Relaxed structures: In0.25Ga0.75As/In0.3125Al0.1875Ga0.5As on In0.375Al0.625As(001)

Each layer is strained to the substrate's lattice, and an alloy is one quasirandom cell.

A superlattice of the two layers (Al4As48Ga31In13), relaxed in r2SCAN:
96
Lattice="8.235 0 0 0 8.235 0 0 0 34.3647" pbc="T T T"
Ga 4.162 -0.001 0.644
Ga 8.198 4.116 0.621
In 8.201 8.23 0.623
Ga 4.15 4.118 0.668
As 2.045 4.116 1.943
As 2.155 8.232 2.014
As 6.183 4.109 2.11
As 6.093 0.006 2.18
Ga 6.163 6.161 3.529
In 2.069 2.075 3.554
Ga 6.163 2.07 3.566
In 2.07 6.154 3.554
As 8.143 2.055 5.04
As 4.228 6.16 5.025
As 8.124 6.174 5.006
As 4.207 2.066 5.059
Ga 4.168 4.13 6.406
Ga 8.18 4.131 6.403
Ga 4.169 8.213 6.409
Ga 8.182 8.215 6.405
As 2.068 4.203 7.703
As 2.056 8.143 7.722
As 6.162 4.115 7.838
As 6.178 8.233 7.855
In 2.076 2.066 9.213
Ga 6.164 2.068 9.22
Ga 2.073 6.161 9.194
Ga 6.166 6.163 9.214
As 8.129 2.141 10.649
As 8.225 6.088 10.559
As 4.134 6.183 10.625
As 4.228 2.044 10.713
Ga 4.164 4.133 12.03
Ga 8.174 4.136 12.056
Ga 4.177 8.213 12.081
In 8.178 8.208 12.09
As 2.066 4.117 13.312
As 2.161 8.233 13.444
As 6.146 4.14 13.526
As 6.078 8.215 13.657
In 2.091 2.101 14.956
Ga 6.13 2.098 14.973
In 2.092 6.132 14.958
Ga 6.13 6.138 15.007
As 8.138 2.148 16.389
As 8.146 6.088 16.398
As 4.202 2.078 16.505
As 4.194 6.158 16.515
Ga 8.196 4.117 17.849
Ga 4.153 0.001 17.874
In 8.201 0.001 17.889
Ga 4.15 4.117 17.893
As 2.051 4.118 19.223
As 2.167 0.001 19.327
As 6.181 4.132 19.287
As 6.064 8.228 19.394
Ga 2.093 2.094 20.662
Ga 6.145 2.097 20.67
Ga 2.094 6.144 20.671
Al 6.148 6.148 20.716
As 8.227 2.061 21.97
As 0.009 6.18 22.006
As 4.129 2.164 22.082
As 4.112 6.072 22.117
In 4.135 0.018 23.591
In 8.214 0.022 23.589
Ga 4.126 4.1 23.586
In 8.21 4.101 23.588
As 2.159 4.027 25.028
As 2.056 0.106 25.143
As 6.06 4.119 25.115
As 6.176 8.233 25.233
Ga 2.101 2.102 26.543
Al 6.148 2.091 26.539
In 2.094 6.149 26.545
Al 6.139 6.144 26.549
As 0.006 2.177 27.867
As 4.123 2.057 27.98
As 8.14 6.066 27.955
As 4.211 6.19 28.066
Ga 4.129 0.025 29.427
In 8.226 0.027 29.375
Ga 4.13 4.103 29.381
Ga 8.226 4.098 29.399
As 2.082 4.116 30.768
As 6.159 4.101 30.777
As 2.143 0.003 30.878
As 6.095 0.02 30.888
Ga 2.102 2.096 32.211
Ga 6.148 2.098 32.204
Ga 2.104 6.14 32.21
Al 6.151 6.144 32.173
As 8.227 2.151 33.518
As 8.22 6.078 33.504
As 4.141 2.077 33.638
As 4.153 6.157 33.626
